Relaxed structures from a DFT study of F on O's site in amorphous In-Ga-Zn oxide (In:Ga:Zn = 1:1:4)

They can include metastable forms and reference structures, such as a clean host or a free molecule. Learned potentials proposed many of the starting structures, and made any amorphous part.

A periodic cell (FGa12In12O83Zn48, charge +1), relaxed in r2SCAN:
156
Lattice="12.5053 0 0 0 12.5053 0 0 0 12.5053" pbc="T T T"
O 0.48 7.83 0.048
O 1.26 1.835 0.266
Zn 11.137 7.328 0.375
O 9.946 5.707 0.54
Ga 3.696 5.18 0.612
In 7.823 5.51 0.572
Zn 3.511 8.49 0.576
O 5.367 11.102 0.577
O 5.472 8.097 0.758
Zn 6.677 9.692 0.787
O 10.503 12.155 0.753
O 1.785 5.219 1.026
O 5.987 2.789 1.12
Ga 7.449 1.701 1.205
In 10.826 1.755 1.305
Zn 0.873 9.257 1.305
O 0.509 11.114 1.255
Zn 1.227 3.414 1.409
Zn 1.446 0.328 1.569
O 8.954 2.664 1.649
O 3.26 0.578 2.13
O 11.827 3.519 2.148
O 2.372 8.271 2.137
Zn 10.709 5.078 2.272
Zn 1.183 6.609 2.259
O 11.723 6.768 2.288
In 5.077 12.153 2.273
O 4.294 5.255 2.402
O 7.072 5.886 2.429
Zn 5.468 7.01 2.43
Zn 5.91 4.114 2.523
O 7.086 9.654 2.639
O 6.997 0.571 2.662
O 12.332 0.864 2.702
In 11.524 11.416 2.882
O 12.092 9.335 3.296
O 1.932 3.198 3.355
Zn 8.802 3.206 3.574
Ga 11.054 7.812 3.65
O 9.592 11.155 3.607
O 9.225 7.986 3.666
Zn 2.945 1.553 3.79
Ga 8.522 9.686 3.766
Zn 3.06 4.731 3.935
O 9.598 4.949 3.881
Zn 8.619 0.262 3.974
In 12.431 2.749 3.984
O 6.917 3.349 3.974
Zn 8.172 6.286 3.991
Zn 2.948 8.095 3.988
O 9.929 1.704 4.051
O 4.911 7.883 4.091
O 1.832 6.359 4.199
Zn 5.817 9.587 4.151
O 5.112 11.375 4.194
Zn 6.218 1.537 4.276
O 4.509 2.203 4.704
Zn 0.601 9.605 4.986
O 2.426 0.228 5.186
O 11.403 6.821 5.159
O 2.562 9.56 5.22
Zn 3.577 11.214 5.334
O 12.209 11.321 5.285
O 7.488 9.943 5.357
Zn 5.873 4.058 5.474
O 12.256 4.351 5.506
O 6.905 5.846 5.481
O 7.423 0.67 5.569
O 4.152 5.1 5.56
Ga 0.597 6.145 5.591
Zn 10.321 4.933 5.725
O 12.337 1.704 5.755
Zn 5.121 6.853 5.774
Zn 10.374 1.686 5.926
Ga 0.802 0.147 5.999
O 0.66 8.168 6.363
O 10.017 9.283 6.396
Zn 4.1 1.915 6.529
Zn 10.737 11.069 6.626
In 6.573 11.606 6.611
O 9.447 3.269 6.725
Zn 11.236 7.893 6.839
Ga 8.317 9.137 6.937
O 4.782 10.588 6.944
O 2.339 2.88 6.991
O 9.809 0.251 7.08
O 5.992 2.901 7.055
Zn 0.373 3.19 7.075
Zn 3.017 4.676 7.085
Ga 7.713 6.11 7.123
O 9.551 6.218 7.072
O 1.262 5.637 7.303
O 4.253 7.725 7.339
O 7.084 7.838 7.275
In 2.428 8.787 7.273
In 7.861 1.865 7.416
O 0.909 0.2 7.816
O 3.965 0.812 8.106
O 7.435 10.288 8.086
Zn 2.158 1.512 8.426
In 5.676 9.018 8.414
O 6.769 0.341 8.464
O 11.279 10.853 8.52
Zn 3.867 11.452 8.49
Zn 10.142 3.575 8.576
O 7.053 5.224 8.556
O 11.862 2.652 8.702
Zn 5.622 3.929 8.671
O 2.333 10.329 8.701
O 11.776 7.464 8.788
O 3.894 4.841 8.873
Ga 0.806 6.418 8.927
In 10.607 0.47 9.002
Zn 9.972 6.669 8.953
Zn 3.898 6.736 9.125
O 9.061 2.009 9.238
O 2.144 7.678 9.243
Zn 0.609 11.372 9.151
O 9.187 8.409 9.383
Zn 5.238 1.061 9.58
Zn 7.255 11.351 9.742
O 9.92 5.02 9.849
In 11.117 9.262 9.894
O 5.299 10.732 9.862
O 5.282 7.715 10.006
O 2.069 2.355 10.123
O 6.053 2.713 10.155
Zn 7.927 5.326 10.188
F 9.195 11.769 10.217
Zn 2.709 4.177 10.264
O 1.043 5.264 10.346
Zn 1.994 9.258 10.445
O 12.072 0.272 10.506
In 0.118 2.285 10.742
Zn 7.934 2.173 10.778
O 0.276 10.165 10.765
O 4.108 0.403 11.093
Ga 8.58 8.538 11.151
O 7.588 6.998 11.493
Ga 4.431 11.146 11.502
O 8.082 4.015 11.621
Zn 10.124 4.301 11.668
Ga 5.528 7.066 11.678
O 7.772 10.125 11.706
O 10.284 8.702 11.839
O 3.125 9.89 11.833
Zn 2.994 1.728 11.865
O 11.05 2.713 11.945
Zn 5.583 3.435 11.854
Zn 1.468 6.382 11.861
O 3.587 3.675 12.001
O 3.479 6.729 12.028
O 7.764 0.803 12.139
Zn 12.056 11.537 12.056
Zn 8.887 11.722 12.282
O 5.691 5.364 12.421

A periodic cell (FGa12In12O83Zn48, charge +1), relaxed in HSE06:
156
Lattice="12.5053 0 0 0 12.5053 0 0 0 12.5053" pbc="T T T"
O 0.48 7.809 0.087
O 1.26 1.827 0.27
Zn 11.13 7.327 0.393
Ga 3.694 5.181 0.602
In 7.824 5.525 0.563
O 9.938 5.704 0.554
Zn 3.507 8.492 0.559
O 5.361 11.104 0.576
O 5.463 8.093 0.751
Zn 6.664 9.687 0.793
O 10.505 12.163 0.753
O 1.789 5.211 1.022
O 6.001 2.791 1.112
Ga 7.449 1.696 1.21
In 10.833 1.758 1.306
Zn 0.87 9.262 1.316
O 0.499 11.116 1.25
Zn 1.219 3.409 1.413
Zn 1.438 0.329 1.576
O 8.963 2.63 1.661
O 3.253 0.569 2.145
O 2.376 8.283 2.129
O 11.825 3.511 2.172
Zn 1.18 6.62 2.237
Zn 10.71 5.077 2.284
O 11.717 6.77 2.305
In 5.061 12.154 2.26
O 4.296 5.25 2.386
O 7.08 5.883 2.416
Zn 5.47 7.002 2.42
Zn 5.918 4.114 2.508
O 7.099 9.618 2.637
O 6.97 0.57 2.659
O 12.311 0.857 2.703
In 11.504 11.417 2.847
O 12.079 9.349 3.3
O 1.93 3.19 3.361
Zn 8.8 3.196 3.579
O 9.584 11.146 3.572
Ga 11.059 7.818 3.66
O 9.233 7.984 3.684
Zn 2.952 1.548 3.805
Ga 8.527 9.677 3.758
Zn 3.058 4.74 3.922
O 9.595 4.939 3.889
Zn 8.606 0.247 3.971
In 12.445 2.751 3.99
O 6.909 3.35 3.971
Zn 8.172 6.275 3.987
Zn 2.953 8.098 3.976
O 9.901 1.687 4.072
O 4.913 7.875 4.083
Zn 5.827 9.581 4.138
O 1.828 6.36 4.188
O 5.087 11.348 4.15
Zn 6.225 1.537 4.283
O 4.514 2.181 4.723
Zn 0.603 9.625 4.986
O 2.415 0.222 5.196
O 11.415 6.83 5.165
O 2.563 9.556 5.215
O 7.495 9.95 5.349
Zn 3.575 11.212 5.311
O 12.209 11.326 5.31
Zn 5.879 4.055 5.481
O 12.257 4.353 5.507
O 6.91 5.846 5.493
O 7.414 0.653 5.582
O 4.151 5.092 5.554
Ga 0.601 6.146 5.58
O 12.335 1.709 5.745
Zn 10.323 4.929 5.728
Zn 5.119 6.844 5.763
Zn 10.373 1.683 5.934
Ga 0.795 0.154 6.006
O 0.668 8.184 6.361
O 10.014 9.285 6.411
Zn 4.1 1.927 6.548
Zn 10.742 11.067 6.641
In 6.581 11.602 6.624
O 9.433 3.253 6.74
Zn 11.251 7.907 6.837
Ga 8.311 9.139 6.915
O 4.8 10.594 6.933
O 2.337 2.887 7.01
O 9.813 0.25 7.094
O 6.007 2.906 7.067
Zn 0.37 3.185 7.075
Zn 3.015 4.682 7.086
Ga 7.716 6.113 7.129
O 9.55 6.207 7.075
O 1.272 5.663 7.288
O 4.258 7.742 7.332
O 7.093 7.841 7.272
In 2.434 8.789 7.258
In 7.859 1.859 7.42
O 0.895 0.215 7.821
O 3.963 0.811 8.118
O 7.431 10.276 8.079
Zn 2.16 1.511 8.434
In 5.684 9.01 8.406
O 6.769 0.338 8.456
O 11.261 10.845 8.54
Zn 3.882 11.445 8.476
Zn 10.133 3.56 8.59
O 7.055 5.245 8.568
O 11.862 2.666 8.712
Zn 5.634 3.944 8.677
O 2.328 10.338 8.664
O 11.787 7.472 8.786
O 3.897 4.85 8.87
Ga 0.823 6.439 8.911
Zn 9.995 6.661 8.943
In 10.584 0.455 9.01
Zn 3.904 6.748 9.117
Zn 0.592 11.366 9.129
O 9.054 1.99 9.243
O 2.154 7.696 9.225
O 9.205 8.393 9.411
Zn 5.237 1.069 9.582
Zn 7.25 11.347 9.726
O 9.912 5.02 9.854
In 11.119 9.251 9.899
O 5.302 10.727 9.858
O 5.293 7.718 10.001
O 2.044 2.362 10.13
O 6.055 2.717 10.157
Zn 7.933 5.336 10.199
F 9.175 11.761 10.222
Zn 2.701 4.179 10.253
O 1.056 5.294 10.327
Zn 2.008 9.29 10.414
O 12.04 0.275 10.502
In 0.101 2.271 10.732
Zn 7.929 2.177 10.786
O 0.274 10.161 10.751
O 4.107 0.402 11.096
Ga 8.597 8.537 11.168
O 7.595 7.006 11.504
Ga 4.437 11.151 11.498
O 8.084 4.021 11.634
Zn 10.121 4.303 11.675
Ga 5.529 7.071 11.674
O 7.788 10.109 11.736
O 10.3 8.705 11.845
O 3.135 9.895 11.815
Zn 2.985 1.737 11.854
Zn 5.586 3.447 11.856
Zn 1.472 6.381 11.861
O 11.084 2.737 11.969
O 3.593 3.682 11.99
O 3.482 6.727 12.023
Zn 12.053 11.532 12.047
O 7.763 0.804 12.148
Zn 8.879 11.724 12.292
O 5.698 5.375 12.412

A periodic cell (FGa12In12O83Zn48, charge -1), relaxed in r2SCAN:
156
Lattice="12.5053 0 0 0 12.5053 0 0 0 12.5053" pbc="T T T"
O 0.497 7.751 0.277
Zn 11.131 7.251 0.43
O 1.284 1.72 0.545
In 7.822 5.443 0.541
O 9.95 5.632 0.542
Ga 3.7 5.211 0.619
Zn 3.544 8.521 0.599
O 5.4 11.095 0.569
O 10.664 12.158 0.558
O 5.505 8.084 0.778
Zn 6.705 9.658 0.794
In 11.107 1.725 1.12
O 6.14 2.811 1.113
O 1.808 5.254 1.074
Ga 7.58 1.679 1.167
Zn 1.367 3.412 1.364
Zn 0.891 9.241 1.419
O 0.593 11.081 1.436
O 9.146 2.513 1.633
Zn 1.588 0.26 1.76
O 11.905 3.506 2.103
Zn 1.147 6.654 2.239
O 2.449 8.298 2.174
Zn 10.737 5.008 2.255
O 3.387 0.325 2.382
O 4.328 5.251 2.412
O 7.095 5.902 2.401
O 11.673 6.735 2.362
Zn 5.468 6.988 2.432
In 5.252 12.002 2.372
Zn 5.949 4.119 2.51
O 7.09 0.57 2.648
O 7.013 9.825 2.674
O 12.359 0.831 2.783
In 11.591 11.413 3
O 1.979 3.18 3.386
O 12.084 9.305 3.367
Zn 8.898 3.172 3.522
O 9.604 11.173 3.546
O 9.178 8.017 3.641
Ga 11.007 7.807 3.688
Ga 8.506 9.731 3.745
Zn 3.011 1.569 3.814
In 12.432 2.717 3.945
O 7.003 3.381 3.948
Zn 3.047 4.74 3.928
O 9.606 4.956 3.858
Zn 8.712 0.31 4.007
Zn 8.171 6.264 3.98
Zn 2.974 8.088 4.014
O 10.007 1.73 4.15
O 4.941 7.87 4.103
Zn 6.281 1.576 4.194
O 1.843 6.396 4.176
Zn 5.836 9.542 4.253
O 5.241 11.385 4.389
O 4.593 2.257 4.673
Zn 0.639 9.614 5.007
O 11.381 6.863 5.216
O 2.603 9.58 5.218
O 2.469 0.276 5.253
O 12.257 11.345 5.309
Zn 5.864 4.062 5.418
O 12.273 4.415 5.361
O 7.53 9.92 5.365
Zn 3.582 11.247 5.362
O 7.423 0.7 5.535
O 4.155 5.127 5.535
O 6.902 5.852 5.477
Ga 0.599 6.184 5.549
Zn 10.327 4.929 5.706
O 12.377 1.767 5.782
Zn 5.133 6.846 5.791
Ga 0.825 0.206 6.037
Zn 10.426 1.706 6.033
O 0.705 8.189 6.361
O 10.052 9.305 6.426
Zn 4.138 1.945 6.497
In 6.527 11.604 6.513
O 9.401 3.294 6.654
Zn 10.81 11.072 6.691
O 2.412 2.932 6.9
Zn 0.475 3.392 6.95
Zn 11.292 7.941 6.872
O 9.765 0.19 7.04
Ga 8.352 9.15 6.973
O 4.756 10.557 6.997
O 5.932 2.975 7.053
Zn 3.073 4.725 7.104
Ga 7.69 6.1 7.133
O 9.518 6.183 7.068
O 1.294 5.664 7.246
In 7.783 1.921 7.334
O 4.273 7.703 7.348
O 7.108 7.848 7.282
In 2.473 8.811 7.283
O 0.916 0.248 7.844
O 7.411 10.324 8.032
O 3.937 0.832 8.067
O 6.671 0.384 8.363
Zn 2.167 1.611 8.357
In 5.69 9.014 8.418
O 11.966 3.34 8.545
Zn 10.081 3.64 8.505
Zn 3.867 11.484 8.524
O 6.972 5.266 8.574
O 11.36 10.835 8.591
Zn 5.569 3.946 8.714
O 2.342 10.347 8.713
O 11.781 7.434 8.758
O 3.836 4.837 8.932
Ga 0.818 6.393 8.896
Zn 9.959 6.68 8.928
In 10.438 0.412 9.017
O 8.888 2.135 9.134
Zn 3.889 6.729 9.166
O 2.147 7.691 9.2
Zn 0.678 11.442 9.262
O 9.178 8.435 9.359
Zn 5.164 1.104 9.559
Zn 7.165 11.448 9.625
O 9.849 5.063 9.853
In 11.145 9.212 9.908
O 5.337 10.714 9.882
O 1.896 2.426 10.05
O 5.272 7.731 10.023
F 9.047 11.659 10.141
In 12.328 2.036 10.207
O 5.971 2.718 10.197
Zn 7.901 5.27 10.187
Zn 2.622 4.149 10.373
O 1.068 5.375 10.38
Zn 2.021 9.261 10.426
Zn 7.868 2.182 10.749
O 0.729 0.136 10.855
O 0.274 9.998 10.854
O 4.008 0.341 11.001
Ga 8.601 8.49 11.153
Zn 2.365 1.182 11.543
O 7.58 6.969 11.486
Ga 4.445 11.143 11.509
O 8.143 3.96 11.618
Zn 10.188 4.262 11.616
Ga 5.546 7.049 11.686
O 11.267 2.763 11.825
O 10.319 8.532 11.796
O 3.151 9.878 11.825
O 7.895 10.052 11.848
Zn 5.389 3.314 11.92
Zn 1.493 6.427 11.889
O 7.804 0.768 12.091
O 3.497 3.711 12.071
O 3.502 6.777 12.054
Zn 12.335 11.496 12.126
Zn 8.977 11.703 12.24
O 5.694 5.332 12.397

A periodic cell (FGa12In12O83Zn48, charge -1), relaxed in HSE06:
156
Lattice="12.5053 0 0 0 12.5053 0 0 0 12.5053" pbc="T T T"
O 0.5 7.736 0.306
Zn 11.129 7.253 0.444
O 1.302 1.722 0.542
In 7.832 5.466 0.533
O 10.658 12.199 0.511
Ga 3.7 5.217 0.612
O 9.95 5.63 0.552
Zn 3.544 8.523 0.59
O 5.389 11.093 0.577
O 5.503 8.087 0.769
Zn 6.705 9.665 0.798
In 11.082 1.727 1.125
O 6.125 2.799 1.108
O 1.815 5.25 1.078
Ga 7.566 1.679 1.165
Zn 1.355 3.409 1.366
Zn 0.882 9.248 1.432
O 0.555 11.083 1.454
O 9.131 2.498 1.641
Zn 1.554 0.265 1.756
O 11.894 3.492 2.121
Zn 1.151 6.662 2.229
O 2.45 8.317 2.17
Zn 10.738 5.007 2.265
In 5.205 12.048 2.339
O 3.358 0.351 2.373
O 4.333 5.254 2.399
O 7.107 5.897 2.389
O 11.674 6.732 2.378
Zn 5.481 6.987 2.421
Zn 5.956 4.121 2.488
O 7.054 0.568 2.638
O 7.062 9.745 2.666
O 12.332 0.834 2.786
In 11.603 11.414 3.048
O 1.979 3.184 3.392
O 12.086 9.303 3.39
Zn 8.888 3.159 3.531
O 9.609 11.156 3.52
Ga 11.025 7.798 3.707
O 9.202 7.999 3.678
Ga 8.532 9.707 3.743
Zn 3.012 1.572 3.832
In 12.454 2.722 3.945
O 6.986 3.383 3.943
Zn 3.051 4.755 3.916
O 9.608 4.937 3.867
Zn 8.683 0.277 3.985
Zn 8.175 6.246 3.979
Zn 2.982 8.095 4.005
O 4.947 7.869 4.096
Zn 6.285 1.577 4.207
O 9.96 1.695 4.152
O 1.841 6.401 4.177
Zn 5.855 9.547 4.212
O 5.216 11.365 4.316
O 4.594 2.232 4.698
Zn 0.642 9.617 5.026
O 2.446 0.252 5.232
O 11.401 6.86 5.232
O 2.603 9.571 5.226
Zn 3.585 11.24 5.329
O 12.248 11.347 5.313
Zn 5.869 4.065 5.426
O 12.279 4.41 5.362
O 7.54 9.933 5.352
O 7.411 0.68 5.543
O 4.156 5.124 5.536
O 6.908 5.852 5.488
Ga 0.606 6.174 5.549
Zn 10.329 4.915 5.713
O 12.366 1.763 5.761
Zn 5.133 6.845 5.782
Ga 0.818 0.21 6.029
Zn 10.412 1.687 6.019
O 0.711 8.202 6.38
O 10.051 9.304 6.44
Zn 4.147 1.965 6.527
In 6.537 11.598 6.522
O 9.396 3.275 6.658
Zn 10.81 11.07 6.721
O 2.402 2.929 6.908
Zn 11.302 7.947 6.88
Ga 8.345 9.152 6.944
Zn 0.458 3.378 6.954
O 4.776 10.573 6.974
O 9.766 0.187 7.06
O 5.948 2.979 7.061
Zn 3.062 4.722 7.102
Ga 7.698 6.104 7.138
O 9.521 6.175 7.073
O 1.297 5.679 7.244
In 7.782 1.913 7.337
O 4.28 7.727 7.345
O 7.116 7.851 7.276
In 2.474 8.814 7.284
O 0.912 0.245 7.827
O 7.407 10.31 8.021
O 3.931 0.834 8.081
O 6.663 0.379 8.35
Zn 2.157 1.603 8.361
In 5.699 9.007 8.412
Zn 10.081 3.617 8.515
Zn 3.883 11.478 8.506
O 11.966 3.329 8.555
O 6.982 5.282 8.581
O 11.36 10.818 8.609
Zn 5.581 3.965 8.717
O 2.345 10.355 8.691
O 11.788 7.438 8.767
O 3.839 4.848 8.92
Ga 0.83 6.412 8.89
Zn 9.978 6.67 8.928
In 10.44 0.425 9.027
O 8.863 2.136 9.129
Zn 3.892 6.742 9.162
O 2.156 7.706 9.191
Zn 0.666 11.451 9.257
O 9.197 8.421 9.388
Zn 5.161 1.112 9.565
Zn 7.164 11.447 9.601
O 9.844 5.057 9.856
In 11.15 9.204 9.918
O 5.338 10.705 9.871
O 1.874 2.427 10.049
O 5.289 7.726 10.017
F 9.032 11.669 10.129
In 12.314 2.018 10.223
O 5.966 2.727 10.195
Zn 7.908 5.278 10.196
Zn 2.611 4.148 10.356
O 1.081 5.4 10.37
Zn 2.022 9.292 10.41
Zn 7.858 2.195 10.752
O 0.748 0.126 10.855
O 0.268 9.987 10.862
O 4.026 0.339 11.014
Ga 8.618 8.495 11.169
Zn 2.366 1.181 11.529
O 7.589 6.979 11.496
Ga 4.455 11.14 11.503
O 8.14 3.97 11.633
Zn 10.187 4.26 11.621
Ga 5.551 7.056 11.685
O 11.287 2.775 11.846
O 10.33 8.539 11.811
O 3.165 9.88 11.812
Zn 5.391 3.332 11.918
Zn 1.497 6.423 11.899
O 7.907 10.048 11.861
O 7.786 0.776 12.092
O 3.505 3.736 12.051
O 3.506 6.779 12.053
Zn 12.325 11.504 12.121
Zn 8.97 11.72 12.225
O 5.707 5.347 12.399
